Relaxed point defects in Ag2MgSnSe4 (I-42m)

Each is one defect in a periodic cell, named by the atoms that it adds and removes. Nearby atoms may have rearranged, and its site needn't be the most stable one. Unless it was free, the lattice is the bulk crystal's, which may come from another functional.

Ag in place of one Se atom (Ag13Mg6Se23Sn6, charge +1), relaxed in r2SCAN+rVV10:
48
Lattice="2.9529 -8.8586 -6.1863 2.9529 8.8586 -6.1863 8.8586 -2.9529 6.1863" pbc="T T T"
Ag 5.806 -2.999 -9.05
Ag 6.552 0.638 -9.093
Se 7.408 -4.52 -7.713
Se 10.217 -1.35 -7.666
Se 4.275 -1.541 -7.609
Se 4.578 4.361 -7.632
Sn 5.997 0.116 -6.502
Sn 5.92 -5.91 -6.183
Mg 8.814 -2.979 -6.19
Mg 2.99 2.966 -6.114
Mg 2.932 -2.983 -6.039
Se 7.248 -1.482 -4.863
Se 4.442 1.338 -4.809
Se 10.357 -4.418 -4.721
Se 13.181 -1.602 -4.712
Se 4.257 7.239 -4.707
Se 7.461 -7.242 -4.609
Se 4.597 -4.377 -4.602
Se 10.326 1.342 -4.578
Se 7.259 4.421 -4.559
Ag 6.149 -9.153 -3.587
Ag 2.683 -5.64 -3.515
Ag 8.629 -0.165 -3.159
Ag 2.944 -0.022 -3.16
Ag 5.784 2.717 -3.118
Ag 9.016 -5.824 -2.964
Ag 11.712 -2.991 -2.96
Ag 6.001 -2.762 -2.964
Ag 11.826 2.785 -2.968
Ag 8.724 5.957 -2.993
Se 10.276 4.383 -1.565
Se 10.405 -7.436 -1.454
Se 10.316 -1.352 -1.503
Se 1.519 1.472 -1.493
Se 7.399 1.458 -1.499
Se 7.463 -4.336 -1.441
Se 4.417 -1.381 -1.433
Sn 8.844 -8.821 -0.028
Sn 3.026 -2.928 0.009
Sn 8.959 -2.848 0.027
Sn 8.847 2.931 0
Mg 5.954 0.05 0.087
Mg 6.424 -5.388 0.597
Se 10.346 1.527 1.511
Se 10.219 -4.451 1.573
Se 7.376 -1.537 1.56
Ag 8.91 -0.027 3.043
Mg 8.829 -2.977 6.083

Ag in place of one Se atom (Ag13Mg6Se23Sn6, charge -1), loosely relaxed in r2SCAN+rVV10:
48
Lattice="2.9529 -8.8586 -6.1863 2.9529 8.8586 -6.1863 8.8586 -2.9529 6.1863" pbc="T T T"
Se 7.158 -1.222 -10.761
Ag 5.773 -2.7 -9.073
Ag 6.262 0.487 -9.007
Se 10.151 -1.459 -7.869
Se 7.348 -4.426 -7.804
Se 4.532 4.142 -7.719
Se 4.222 -1.538 -7.361
Sn 5.93 -5.872 -6.253
Mg 8.777 -2.946 -6.257
Sn 11.67 -0.097 -6.255
Sn 5.984 0.206 -6.338
Mg 3.001 2.929 -6.08
Sn 5.816 5.809 -6.015
Se 10.464 -4.263 -4.784
Se 13.257 -1.542 -4.76
Se 7.325 -1.449 -4.797
Se 7.533 -7.127 -4.682
Se 10.156 1.326 -4.734
Se 7.405 4.108 -4.698
Se 4.66 -4.34 -4.636
Se 4.358 1.325 -4.626
Ag 2.882 -5.688 -3.477
Ag 6.082 -8.756 -3.4
Ag 8.683 5.798 -3.152
Ag 9.212 -5.764 -3.083
Ag 2.944 -0.223 -3.052
Ag 5.834 2.752 -3.057
Ag 6.007 -2.688 -2.951
Ag 8.687 -0.138 -3.03
Ag 11.729 2.527 -2.984
Ag 11.983 -2.977 -2.949
Se 7.582 -4.305 -1.577
Se 1.53 1.518 -1.57
Se 10.343 4.366 -1.62
Se 10.375 -1.426 -1.471
Se 10.309 -7.464 -1.45
Se 7.407 1.466 -1.403
Se 4.419 -1.493 -1.34
Sn 8.963 -2.88 0.048
Sn 8.91 2.99 -0.015
Mg 5.913 -0.005 0.085
Mg 11.665 -6.029 0.216
Mg 6.452 -5.482 0.308
Se 10.409 1.61 1.523
Se 10.111 -4.519 1.647
Se 7.399 -1.539 1.573
Ag 8.899 0.078 3.018
Mg 8.822 -2.91 6.036

Ag in place of one Se atom (Ag13Mg6Se23Sn6, charge -3), loosely relaxed in r2SCAN+rVV10:
48
Lattice="2.9529 -8.8586 -6.1863 2.9529 8.8586 -6.1863 8.8586 -2.9529 6.1863" pbc="T T T"
Mg 5.952 0.018 -12.222
Se 7.483 -1.068 -10.517
Ag 5.918 -2.71 -9.221
Ag 6.809 1.066 -8.734
Se 7.385 -4.46 -7.818
Se 10.359 -1.563 -7.708
Se 4.203 -1.571 -7.588
Se 4.401 4.452 -7.539
Mg 8.482 2.532 -6.963
Sn 5.933 -5.952 -6.312
Sn 5.875 0.077 -6.306
Mg 8.769 -2.939 -6.218
Mg 2.935 2.883 -6.107
Sn 11.698 -0.084 -5.876
Sn 5.916 5.859 -5.771
Se 4.632 -4.274 -4.887
Se 9.954 1.717 -4.934
Se 7.659 4.004 -4.923
Se 7.567 -7.26 -4.847
Se 10.387 -4.337 -4.697
Se 7.324 -1.482 -4.688
Se 4.319 1.377 -4.568
Se 13.63 -1.417 -4.378
Ag 2.836 -0.269 -3.19
Ag 8.964 0.038 -3.222
Ag 5.992 2.945 -3.227
Ag 8.737 5.679 -3.166
Ag 9.06 -5.889 -3.031
Ag 3.186 -5.212 -3.02
Ag 11.889 -2.832 -3.043
Ag 11.539 2.636 -3.027
Ag 5.898 -2.821 -2.944
Ag 6.452 -8.348 -2.75
Se 7.283 -4.591 -1.632
Se 10.233 -7.626 -1.461
Se 10.28 -1.442 -1.482
Se 1.466 1.409 -1.539
Se 7.454 1.483 -1.491
Se 4.289 -1.524 -1.382
Se 10.368 4.441 -1.41
Sn 8.754 -3.09 -0.089
Mg 5.938 -0.08 -0.078
Mg 11.615 -6.044 -0.028
Sn 8.864 2.964 0.045
Se 10.108 -4.644 1.534
Se 7.323 -1.58 1.498
Se 10.373 1.557 1.568
Ag 8.84 -0.049 3.008

Ag in place of one Se atom (Ag13Mg6Se23Sn6, charge -2, atomic moments summing to 0.5 μB), loosely relaxed in r2SCAN+rVV10:
48
Lattice="2.9529 -8.8586 -6.1863 2.9529 8.8586 -6.1863 8.8586 -2.9529 6.1863" pbc="T T T"
Mg 5.922 0.029 -12.267
Se 7.387 -0.997 -10.487
Ag 5.927 -2.754 -9.218
Ag 6.831 1.123 -8.739
Se 7.384 -4.485 -7.81
Se 10.377 -1.593 -7.709
Se 4.286 -1.536 -7.56
Se 4.35 4.388 -7.555
Sn 5.918 -5.938 -6.286
Sn 5.925 0.131 -6.311
Mg 8.766 -2.961 -6.221
Sn 11.734 -0.101 -5.974
Sn 5.852 5.821 -5.743
Se 10.039 1.595 -4.934
Se 7.643 3.974 -4.92
Se 7.579 -7.189 -4.785
Se 4.652 -4.285 -4.782
Se 10.427 -4.322 -4.731
Se 7.321 -1.463 -4.729
Se 4.325 1.346 -4.602
Se 13.505 -1.433 -4.443
Ag 2.913 -5.228 -3.217
Ag 8.899 0.018 -3.189
Ag 5.972 2.903 -3.23
Ag 8.734 5.635 -3.198
Ag 2.87 -0.224 -3.09
Ag 11.612 2.648 -3.085
Ag 9.155 -5.826 -3.021
Ag 11.867 -2.881 -2.993
Ag 6.45 -8.551 -2.923
Ag 5.937 -2.744 -2.915
Se 7.364 -4.515 -1.625
Se 10.198 -1.521 -1.457
Se 1.45 1.452 -1.534
Se 7.436 1.476 -1.48
Se 10.386 4.421 -1.456
Se 10.286 -7.564 -1.431
Se 4.285 -1.548 -1.334
Mg 5.635 -6.283 -0.687
Mg 11.688 -5.99 0.024
Sn 8.736 -3.076 -0.012
Mg 5.906 -0.058 -0.049
Sn 8.884 2.962 0.012
Mg 11.75 -0.112 0.072
Se 10.138 -4.565 1.546
Se 7.322 -1.576 1.524
Se 10.378 1.559 1.547
Ag 8.836 0.004 3.003

Ag in place of one Mg atom (Ag13Mg5Se24Sn6, charge -1), relaxed in r2SCAN+rVV10:
48
Lattice="2.9529 -8.8586 -6.1863 2.9529 8.8586 -6.1863 8.8586 -2.9529 6.1863" pbc="T T T"
Ag 5.929 -2.97 -9.291
Ag 8.858 -0.031 -9.279
Se 7.399 -4.423 -7.679
Se 4.431 -1.478 -7.702
Se 10.352 -1.459 -7.67
Se 7.365 1.461 -7.705
Se 4.435 4.438 -7.684
Sn 5.909 -5.925 -6.233
Mg 2.95 -2.965 -6.181
Mg 8.878 -2.95 -6.17
Sn 5.904 -0.011 -6.212
Sn 5.884 5.894 -6.151
Sn 11.826 -0.022 -6.143
Se 7.356 -7.362 -4.678
Se 10.364 -4.459 -4.695
Se 4.473 -4.443 -4.706
Se 7.369 -1.452 -4.689
Se 4.457 1.462 -4.709
Se 10.343 1.48 -4.699
Se 7.389 4.421 -4.701
Se 4.472 7.342 -4.657
Se 13.261 -1.435 -4.635
Ag 2.955 -5.87 -3.106
Ag 8.879 -5.92 -3.101
Ag 5.901 -2.947 -3.09
Ag 11.796 -2.931 -3.097
Ag 2.968 0.035 -3.088
Ag 8.865 0.026 -3.098
Ag 5.913 2.957 -3.096
Ag 11.79 2.955 -3.081
Ag 8.84 5.896 -3.09
Se 10.318 -7.407 -1.483
Se 7.401 -4.423 -1.51
Se 4.398 -1.508 -1.487
Se 10.299 -1.492 -1.487
Se 7.339 1.437 -1.492
Se 1.503 1.505 -1.527
Se 10.282 4.394 -1.534
Sn 8.848 2.943 -0.06
Mg 5.905 -5.917 -0.016
Sn 8.847 -2.963 0.016
Mg 5.869 -0.03 0.033
Mg 11.801 0.006 0
Ag 11.796 5.891 0.006
Se 10.328 -4.412 1.511
Se 7.402 -1.492 1.523
Se 10.311 1.508 1.474
Ag 8.898 0.02 3.094

Ag in place of one Sn atom (Ag13Mg6Se24Sn5, charge -3), relaxed in r2SCAN+rVV10:
48
Lattice="2.9529 -8.8586 -6.1863 2.9529 8.8586 -6.1863 8.8586 -2.9529 6.1863" pbc="T T T"
Mg 5.885 0.002 -12.249
Ag 5.864 -2.941 -9.234
Se 7.383 -4.432 -7.674
Se 4.374 -1.522 -7.733
Se 10.324 -1.494 -7.704
Se 7.411 1.51 -7.694
Se 4.424 4.429 -7.676
Sn 5.895 -5.873 -6.194
Ag 5.895 -0.041 -6.213
Sn 11.776 -0.023 -6.195
Mg 8.814 2.896 -6.224
Sn 5.912 5.889 -6.189
Mg 8.799 -2.913 -6.115
Mg 3.01 2.901 -6.091
Se 7.391 -7.386 -4.759
Se 4.418 -4.427 -4.712
Se 10.353 -4.442 -4.726
Se 7.399 -1.524 -4.664
Se 4.416 1.484 -4.668
Se 10.362 1.475 -4.68
Se 7.396 4.451 -4.673
Se 13.222 -1.44 -4.63
Se 4.473 7.346 -4.644
Ag 8.849 -0.077 -3.166
Ag 5.885 -8.775 -3.062
Ag 3.016 -5.925 -3.06
Ag 8.845 -5.89 -3.13
Ag 5.976 -2.971 -3.118
Ag 2.968 0.086 -3.111
Ag 5.833 2.939 -3.145
Ag 11.812 2.967 -3.071
Ag 11.787 -2.996 -3.026
Se 7.414 1.495 -1.582
Se 10.287 -7.404 -1.499
Se 4.403 -1.515 -1.546
Se 10.334 -1.442 -1.466
Se 10.337 4.446 -1.455
Se 7.407 -4.442 -1.449
Se 1.44 1.464 -1.433
Mg 11.84 -5.862 -0.077
Mg 5.92 -0.002 -0.101
Sn 8.904 -2.961 -0.014
Sn 8.837 2.929 -0.013
Se 10.337 -4.425 1.518
Se 7.415 -1.459 1.458
Se 10.325 1.499 1.47
Ag 5.941 -2.925 3.079
Ag 8.883 0.022 3.105

Ag in place of one Sn atom (Ag13Mg6Se24Sn5, charge -2, atomic moments summing to 0.7 μB), relaxed in r2SCAN+rVV10:
48
Lattice="2.9529 -8.8586 -6.1863 2.9529 8.8586 -6.1863 8.8586 -2.9529 6.1863" pbc="T T T"
Mg 5.894 0.001 -12.267
Ag 5.855 -2.93 -9.249
Se 7.362 -4.418 -7.695
Se 4.37 -1.519 -7.729
Se 10.322 -1.471 -7.704
Se 7.404 1.5 -7.677
Se 4.447 4.42 -7.685
Sn 5.893 -5.884 -6.2
Ag 5.881 -0.047 -6.23
Sn 11.782 -0.018 -6.183
Mg 8.822 2.906 -6.214
Sn 5.913 5.885 -6.178
Mg 8.783 -2.882 -6.135
Mg 3.039 2.883 -6.115
Se 7.395 -7.374 -4.761
Se 4.437 -4.421 -4.716
Se 10.338 -4.43 -4.738
Se 7.357 -1.481 -4.65
Se 10.354 1.464 -4.669
Se 7.389 4.446 -4.663
Se 13.236 -1.445 -4.634
Se 4.451 1.444 -4.648
Se 4.477 7.354 -4.645
Ag 5.891 -8.762 -3.065
Ag 3.035 -5.932 -3.071
Ag 8.858 -5.893 -3.13
Ag 5.967 -2.964 -3.098
Ag 8.851 -0.091 -3.134
Ag 2.96 0.078 -3.097
Ag 5.824 2.939 -3.119
Ag 11.814 2.955 -3.069
Ag 11.783 -3.003 -3.042
Se 7.425 1.507 -1.573
Se 10.286 -7.411 -1.5
Se 7.408 -4.442 -1.467
Se 4.392 -1.517 -1.535
Se 10.343 -1.47 -1.473
Se 1.442 1.471 -1.455
Se 10.342 4.449 -1.468
Mg 11.821 -5.877 -0.065
Mg 5.92 -0.003 -0.097
Sn 8.887 -2.968 -0.005
Sn 8.854 2.942 -0.014
Se 10.331 -4.421 1.517
Se 7.412 -1.461 1.459
Se 10.34 1.485 1.464
Ag 5.933 -2.919 3.085
Ag 8.877 0.027 3.096

Mg in place of one Se atom (Ag12Mg7Se23Sn6, charge +2), loosely relaxed in r2SCAN+rVV10:
48
Lattice="2.9529 -8.8586 -6.1863 2.9529 8.8586 -6.1863 8.8586 -2.9529 6.1863" pbc="T T T"
Mg 5.966 0.071 -9.177
Ag 5.798 -3.026 -9.057
Se 10.199 -1.304 -7.697
Se 4.591 4.336 -7.679
Se 7.439 -4.432 -7.641
Se 4.487 -1.342 -7.596
Sn 6.267 0.337 -6.271
Sn 5.933 -5.871 -6.181
Mg 2.989 -2.917 -6.165
Mg 8.853 -2.898 -6.115
Mg 3.057 2.959 -6.078
Se 13.215 -1.635 -4.811
Se 4.191 7.241 -4.802
Se 10.382 -4.425 -4.712
Se 4.548 -4.338 -4.655
Se 7.252 -1.493 -4.719
Se 4.449 1.321 -4.708
Se 7.393 -7.263 -4.586
Se 10.325 1.311 -4.555
Se 7.219 4.372 -4.536
Ag 5.98 -9.13 -3.576
Ag 2.708 -5.726 -3.553
Ag 8.665 -0.167 -3.053
Ag 2.922 -0.085 -3.09
Ag 8.955 -5.815 -3.022
Ag 11.722 -2.995 -2.992
Ag 5.728 2.741 -3.012
Ag 11.867 2.81 -3.038
Ag 8.665 5.957 -3.021
Ag 5.939 -2.881 -2.907
Se 1.555 1.565 -1.564
Se 10.263 4.371 -1.645
Se 10.413 -7.389 -1.516
Se 10.387 -1.36 -1.47
Se 7.394 1.467 -1.465
Se 7.471 -4.371 -1.396
Se 4.439 -1.384 -1.401
Sn 8.823 -8.735 -0.087
Sn 3.075 -2.994 -0.029
Sn 8.977 -2.845 0.014
Sn 8.874 2.942 -0.014
Mg 5.966 0.059 0.139
Mg 6.486 -5.334 0.718
Se 10.289 -4.458 1.513
Se 10.37 1.534 1.497
Se 7.384 -1.573 1.568
Ag 8.884 0.006 2.984
Mg 8.862 -2.952 5.893

Mg in place of one Se atom (Ag12Mg7Se23Sn6, charge -2), loosely relaxed in r2SCAN+rVV10:
48
Lattice="2.9529 -8.8586 -6.1863 2.9529 8.8586 -6.1863 8.8586 -2.9529 6.1863" pbc="T T T"
Se 7.442 -1.167 -10.719
Ag 5.923 -2.807 -9.267
Mg 5.98 0.169 -8.979
Se 10.106 -1.23 -7.851
Se 4.653 4.19 -7.776
Se 7.426 -4.397 -7.742
Se 4.517 -1.34 -7.501
Sn 5.929 -5.887 -6.288
Mg 2.971 -8.788 -6.192
Mg 8.83 -2.822 -6.221
Mg 3.07 2.896 -6.158
Sn 11.67 0.066 -6.08
Sn 5.914 5.74 -5.961
Sn 6.245 0.279 -5.872
Se 4.346 -4.497 -4.853
Se 7.355 -7.365 -4.771
Se 10.443 -4.304 -4.772
Se 10.053 1.71 -4.795
Se 7.656 4.149 -4.772
Se 13.513 -1.372 -4.564
Se 7.352 -1.671 -4.478
Se 4.299 1.403 -4.474
Ag 8.91 -5.839 -3.295
Ag 8.887 0.006 -3.175
Ag 5.967 2.944 -3.173
Ag 5.686 -3.174 -3.055
Ag 11.881 -2.854 -3.068
Ag 2.852 -0.249 -3.017
Ag 11.813 2.701 -2.994
Ag 8.681 5.935 -3.02
Ag 5.685 -8.027 -2.649
Ag 3.799 -6.059 -2.627
Se 10.227 -7.385 -1.58
Se 7.429 -4.48 -1.582
Se 1.475 1.518 -1.592
Se 7.424 1.484 -1.458
Se 10.368 4.446 -1.544
Se 4.389 -1.607 -1.406
Se 10.329 -1.448 -1.448
Mg 5.693 -6.116 -0.541
Mg 11.73 -5.917 -0.127
Sn 8.83 -3.013 -0.023
Mg 5.908 -0.059 -0.02
Sn 8.912 2.981 -0.021
Se 10.244 -4.559 1.488
Se 7.37 -1.547 1.519
Se 10.419 1.547 1.477
Ag 8.826 0.073 3.01

Mg in place of one Se atom (Ag12Mg7Se23Sn6, charge +1, atomic moments summing to 0.6 μB), loosely relaxed in r2SCAN+rVV10:
48
Lattice="2.9529 -8.8586 -6.1863 2.9529 8.8586 -6.1863 8.8586 -2.9529 6.1863" pbc="T T T"
Ag 5.77 -2.977 -9.105
Mg 5.932 0.036 -9.134
Se 10.149 -1.35 -7.77
Se 7.407 -4.417 -7.687
Se 4.556 4.291 -7.724
Se 4.441 -1.389 -7.524
Sn 6.238 0.327 -6.256
Sn 5.927 -5.869 -6.211
Mg 8.823 -2.897 -6.162
Sn 5.967 5.827 -6.177
Mg 2.94 -2.957 -6.132
Mg 3.064 2.957 -6.086
Se 13.284 -1.625 -4.759
Se 10.394 -4.377 -4.745
Se 4.578 -4.334 -4.661
Se 7.287 -1.476 -4.707
Se 4.439 1.334 -4.677
Se 4.215 7.339 -4.749
Se 7.428 -7.214 -4.621
Se 10.242 1.349 -4.623
Se 7.271 4.263 -4.602
Ag 5.989 -9.004 -3.541
Ag 2.805 -5.74 -3.505
Ag 2.95 -0.115 -3.07
Ag 11.808 2.766 -3.053
Ag 8.636 5.904 -3.07
Ag 9.012 -5.793 -3.045
Ag 11.766 -3.001 -2.994
Ag 8.697 -0.127 -3.034
Ag 5.764 2.75 -2.994
Ag 5.951 -2.849 -2.92
Se 1.545 1.548 -1.571
Se 10.279 4.391 -1.63
Se 10.369 -7.389 -1.495
Se 10.409 -1.364 -1.474
Se 7.522 -4.331 -1.443
Se 4.441 -1.424 -1.384
Se 7.391 1.457 -1.426
Sn 8.786 -8.821 -0.068
Sn 8.999 -2.833 0.021
Sn 8.884 2.961 -0.018
Mg 5.946 0.027 0.139
Mg 6.535 -5.301 0.651
Se 10.264 -4.461 1.545
Se 10.356 1.522 1.491
Se 7.39 -1.58 1.577
Ag 8.854 0.026 3.022
Mg 8.865 -2.943 5.951

Mg in place of one Se atom (Ag12Mg7Se23Sn6, charge -1, atomic moments summing to 0.6 μB), loosely relaxed in r2SCAN+rVV10:
48
Lattice="2.9529 -8.8586 -6.1863 2.9529 8.8586 -6.1863 8.8586 -2.9529 6.1863" pbc="T T T"
Ag 5.944 -2.811 -9.26
Mg 5.936 0.154 -9.055
Se 10.105 -1.244 -7.836
Se 4.625 4.16 -7.784
Se 7.425 -4.394 -7.717
Se 4.551 -1.308 -7.494
Sn 5.931 -5.874 -6.255
Mg 8.825 -2.842 -6.178
Sn 11.711 0.046 -6.193
Mg 3.035 2.878 -6.143
Sn 5.873 5.768 -6.06
Sn 6.277 0.31 -5.889
Se 4.365 -4.485 -4.797
Se 10.466 -4.31 -4.759
Se 10.159 1.577 -4.807
Se 7.547 4.226 -4.782
Se 7.343 -7.355 -4.723
Se 13.435 -1.322 -4.641
Se 4.515 7.67 -4.566
Se 7.316 -1.65 -4.486
Se 4.319 1.385 -4.502
Ag 8.947 -5.849 -3.294
Ag 8.865 -0.015 -3.154
Ag 5.932 2.936 -3.156
Ag 11.882 -2.84 -3.057
Ag 5.728 -3.174 -2.999
Ag 2.863 -0.209 -3.005
Ag 11.835 2.724 -3.011
Ag 8.686 5.933 -3.027
Ag 5.638 -8.071 -2.668
Ag 3.753 -6.084 -2.645
Se 10.281 -7.375 -1.569
Se 7.438 -4.527 -1.56
Se 1.491 1.54 -1.58
Se 10.364 4.435 -1.569
Se 7.414 1.486 -1.467
Se 4.396 -1.583 -1.418
Se 10.298 -1.478 -1.44
Mg 5.707 -6.114 -0.432
Mg 11.766 -5.89 -0.077
Mg 11.827 -11.739 -0.046
Sn 8.809 -3.02 -0.005
Mg 5.904 -0.035 0.006
Sn 8.912 2.975 -0.033
Se 10.251 -4.526 1.5
Se 7.365 -1.543 1.528
Se 10.425 1.563 1.48
Ag 8.852 0.065 2.991

Mg in place of one Se atom (Ag12Mg7Se23Sn6, charge -3, atomic moments summing to 0.7 μB), relaxed in r2SCAN+rVV10:
48
Lattice="2.9529 -8.8586 -6.1863 2.9529 8.8586 -6.1863 8.8586 -2.9529 6.1863" pbc="T T T"
Se 7.434 -1.055 -10.615
Ag 5.939 -2.79 -9.276
Mg 6.002 0.227 -8.915
Se 9.986 -1.307 -7.945
Se 4.621 4.086 -7.878
Se 7.401 -4.418 -7.749
Se 4.552 -1.324 -7.467
Sn 5.909 -5.905 -6.292
Mg 8.796 -2.827 -6.245
Sn 11.744 -0.059 -6.229
Mg 3.076 2.89 -6.199
Mg 2.939 -8.765 -6.102
Sn 5.786 5.715 -5.985
Sn 6.26 0.301 -5.823
Se 4.334 -4.503 -4.861
Se 7.368 -7.348 -4.774
Se 10.457 -4.265 -4.804
Se 10.169 1.577 -4.834
Se 7.622 4.171 -4.788
Se 7.338 -1.699 -4.47
Se 4.269 1.42 -4.469
Se 13.541 -1.34 -4.444
Ag 8.909 -5.777 -3.321
Ag 8.889 -0.007 -3.199
Ag 5.973 2.946 -3.179
Ag 5.655 -3.191 -3.035
Ag 11.888 -2.859 -3.043
Ag 2.848 -0.246 -2.992
Ag 11.803 2.672 -3.014
Ag 8.662 5.912 -3.039
Ag 5.709 -7.996 -2.611
Ag 3.868 -6.018 -2.581
Se 10.29 -7.285 -1.649
Se 7.405 -4.498 -1.56
Se 1.43 1.502 -1.571
Se 7.431 1.472 -1.466
Se 10.396 4.467 -1.541
Se 4.392 -1.605 -1.395
Se 10.307 -1.462 -1.447
Mg 5.727 -6.154 -0.446
Mg 11.745 -5.884 -0.127
Sn 8.814 -3.021 -0.019
Mg 5.901 -0.066 -0.026
Sn 8.919 2.995 -0.042
Se 10.452 1.566 1.445
Se 10.241 -4.551 1.498
Se 7.374 -1.536 1.53
Ag 8.854 0.102 2.986

Mg in place of one Ag atom (Ag11Mg7Se24Sn6, charge +1), relaxed in r2SCAN+rVV10:
48
Lattice="2.9529 -8.8586 -6.1863 2.9529 8.8586 -6.1863 8.8586 -2.9529 6.1863" pbc="T T T"
Ag 5.91 -2.974 -9.278
Ag 8.836 -0.033 -9.293
Se 4.436 -1.489 -7.696
Se 10.352 -1.465 -7.679
Se 7.337 1.481 -7.717
Se 4.469 4.407 -7.725
Se 7.338 -4.442 -7.643
Sn 5.908 -5.963 -6.184
Mg 8.859 -2.955 -6.166
Sn 5.854 -0.013 -6.179
Mg 2.969 8.824 -6.19
Se 7.371 -7.377 -4.654
Se 10.383 -4.422 -4.684
Se 7.358 -1.436 -4.697
Se 13.312 -1.432 -4.667
Se 4.448 1.49 -4.683
Se 10.349 1.452 -4.678
Se 7.371 4.423 -4.673
Se 4.452 7.318 -4.704
Se 4.426 -4.472 -4.648
Mg 2.955 -5.907 -3.095
Ag 8.889 -5.888 -3.114
Ag 5.924 -2.931 -3.085
Ag 11.83 -2.941 -3.078
Ag 2.948 0.023 -3.11
Ag 8.844 0.007 -3.082
Ag 5.888 2.976 -3.056
Se 10.334 -7.392 -1.511
Se 7.393 -4.432 -1.517
Se 4.413 -1.473 -1.514
Se 10.31 -1.495 -1.511
Se 1.467 1.481 -1.505
Se 7.378 1.49 -1.5
Se 10.32 4.415 -1.501
Sn 8.852 -8.828 -0.023
Mg 5.924 -5.899 0.008
Mg 11.79 -5.898 0.01
Sn 3.005 -2.961 -0.004
Sn 8.849 -2.962 -0.011
Mg 5.911 -0.003 0.015
Mg 11.782 -0.018 -0.002
Sn 8.853 2.946 -0.007
Se 10.319 -4.407 1.503
Se 7.405 -1.497 1.498
Se 10.33 1.496 1.488
Ag 8.852 -5.895 3.089
Ag 5.912 -2.948 3.085
Ag 8.865 0.006 3.073

Sn in place of one Se atom (Ag12Mg6Se23Sn7, charge -2), loosely relaxed in r2SCAN+rVV10:
48
Lattice="2.9529 -8.8586 -6.1863 2.9529 8.8586 -6.1863 8.8586 -2.9529 6.1863" pbc="T T T"
Mg 5.905 0.087 -11.884
Se 7.546 -1.025 -10.215
Se 5.024 1.668 -10.05
Ag 5.82 -2.771 -9.277
Sn 7.102 1.078 -8.46
Se 7.295 -4.563 -7.92
Se 4.343 4.396 -7.764
Se 10.169 -1.617 -7.75
Se 4.054 -1.731 -7.638
Sn 5.858 -5.955 -6.335
Mg 8.642 -3.046 -6.298
Sn 5.704 -0.22 -6.345
Sn 11.841 -0.469 -5.99
Sn 5.606 5.931 -5.92
Se 10.209 1.41 -4.972
Se 7.692 -7.034 -4.895
Se 4.549 -4.314 -4.873
Se 7.489 4.322 -4.888
Se 10.45 -4.255 -4.817
Se 7.22 -1.569 -4.729
Se 4.36 1.329 -4.741
Ag 8.849 -0.015 -3.304
Ag 6.008 2.872 -3.325
Ag 11.954 -2.858 -3.124
Ag 2.851 -0.06 -3.069
Ag 11.505 2.771 -3.139
Ag 8.798 5.746 -3.055
Ag 6.801 -8.46 -3.037
Ag 9.271 -5.702 -3.025
Ag 5.737 -2.851 -2.914
Ag 3.724 -5.066 -2.539
Se 7.427 -4.411 -1.634
Se 10.228 -1.513 -1.561
Se 7.472 1.499 -1.558
Se 10.111 -7.622 -1.514
Se 4.262 -1.456 -1.358
Se 1.307 1.392 -1.418
Se 10.491 4.54 -1.317
Mg 5.855 -5.987 -0.331
Mg 11.806 -0.088 -0.082
Mg 5.947 -0.028 -0.081
Mg 11.462 -6.143 0.023
Sn 8.804 -2.986 -0.016
Sn 8.913 2.986 -0.049
Se 7.365 -1.524 1.512
Se 10.393 1.523 1.459
Se 10.148 -4.493 1.554
Ag 8.858 0.083 3.05

Sn in place of one Se atom (Ag12Mg6Se23Sn7, charge -1, atomic moments summing to 0.6 μB), loosely relaxed in r2SCAN+rVV10:
48
Lattice="2.9529 -8.8586 -6.1863 2.9529 8.8586 -6.1863 8.8586 -2.9529 6.1863" pbc="T T T"
Mg 5.926 0.02 -12.099
Se 5.194 1.468 -10.109
Ag 5.778 -2.934 -9.216
Sn 7.216 1.175 -8.401
Se 7.339 -4.531 -7.792
Se 4.414 4.476 -7.771
Se 4.169 -1.691 -7.607
Se 10.144 -1.502 -7.618
Sn 5.872 -5.958 -6.28
Sn 5.792 -0.142 -6.331
Mg 8.689 -3.017 -6.187
Sn 5.849 5.87 -6.152
Sn 11.81 -0.292 -5.858
Se 10.14 1.554 -4.87
Se 7.542 -7.194 -4.773
Se 4.437 -4.404 -4.85
Se 10.417 -4.316 -4.715
Se 7.253 -1.495 -4.677
Se 4.4 1.399 -4.745
Se 7.421 4.434 -4.739
Se 4.486 7.289 -4.566
Ag 6.38 -8.978 -3.38
Ag 12.032 -2.916 -3.156
Ag 2.858 -0.003 -3.166
Ag 8.904 -0.015 -3.216
Ag 5.943 2.879 -3.212
Ag 5.742 -2.898 -3.075
Ag 11.516 2.908 -3.108
Ag 9.075 -5.785 -3.031
Ag 8.745 6.013 -3.018
Ag 3.922 -5.033 -2.357
Se 7.412 -4.329 -1.608
Se 10.339 -1.512 -1.577
Se 10.093 -7.591 -1.478
Se 4.312 -1.434 -1.455
Se 1.383 1.409 -1.47
Se 7.442 1.49 -1.543
Se 10.333 4.555 -1.397
Mg 5.832 -5.826 -0.246
Mg 11.816 -0.038 -0.056
Mg 11.502 -6.088 -0.024
Sn 8.858 -2.934 -0.031
Mg 5.955 0.002 -0.035
Sn 8.851 2.986 -0.017
Se 10.325 1.482 1.441
Se 10.183 -4.473 1.525
Se 7.394 -1.497 1.503
Ag 8.835 0.079 3.118
